Relaxed point defects in BaSrO2 (R-3m)

Each is one defect in a periodic cell, named by the atoms that it adds and removes. Nearby atoms may have rearranged, and its site needn't be the most stable one. Unless it was free, the lattice is the bulk crystal's, which may come from another functional.

One interstitial Be atom (Ba16BeO32Sr16), relaxed in r2SCAN with the lattice free:
65
Lattice="-7.5856 -4.3021 -6.2218 0.0671 -8.7204 6.2219 -7.5882 4.3811 6.1693" pbc="T T T"
O -5.749 -3.258 -4.552
Sr -7.582 -2.137 -3.082
Sr -8.909 -5.718 -2.946
O -7.431 -4.326 -1.603
Ba -9.469 -3.224 -0.059
Ba -5.672 -3.23 -0.025
Ba -7.47 -6.548 0.109
O -11.339 -8.612 1.58
O -13.215 -5.406 1.588
O -9.446 -5.408 1.584
O -15.006 -2.197 1.58
O -7.617 -2.166 1.58
O -11.332 -2.144 1.588
O -9.511 1.134 1.621
O -5.711 1.118 1.64
O -7.562 -8.74 1.662
O -3.759 -8.691 1.675
O -5.618 -5.372 1.662
O -1.873 -5.382 1.67
O -3.648 -1.645 1.94
O -2.287 0.713 1.94
Be -3.359 -0.24 2.613
Sr -11.427 -10.627 3.093
Sr -9.447 -7.562 3.077
Sr -5.661 -7.592 3.079
Sr -15.051 -4.409 3.061
Sr -3.76 -4.355 3.139
Sr -11.327 -4.322 3.059
Sr -7.581 -4.329 3.077
Sr -13.113 -1.052 3.061
Sr -9.502 -1.051 3.06
Sr -5.916 -1.082 3.093
O -3.753 -0.013 4.112
O -9.46 -9.753 4.511
O -5.681 -9.799 4.515
O -11.343 -6.493 4.498
O -7.554 -6.5 4.499
O -3.76 -6.472 4.515
O -13.24 -3.217 4.496
O -9.455 -3.222 4.498
O -5.689 -3.222 4.511
O -11.343 0.07 4.525
O -1.789 -3.391 4.619
O -7.644 0.066 4.552
Ba -3.821 -8.655 6.008
Ba -7.573 -8.654 6.179
Ba -11.327 -8.639 6.187
Ba -1.859 -5.462 6.197
Ba -13.216 -5.409 6.176
Ba -9.459 -5.4 6.162
Ba -5.698 -5.407 6.179
Ba -7.588 -2.163 6.187
Ba -3.762 -2.177 6.162
Ba -11.33 -2.142 6.176
Ba -9.465 1.142 6.153
Ba -5.657 1.086 6.166
Ba -7.608 4.357 6.153
O -7.558 -4.32 7.842
Sr -11.325 -6.496 9.249
Sr -9.442 -3.236 9.249
Sr -7.573 -6.489 9.277
Sr -5.661 -3.235 9.282
O -9.457 -5.401 10.726
O -7.553 -2.201 10.747
O -5.7 -5.403 10.774
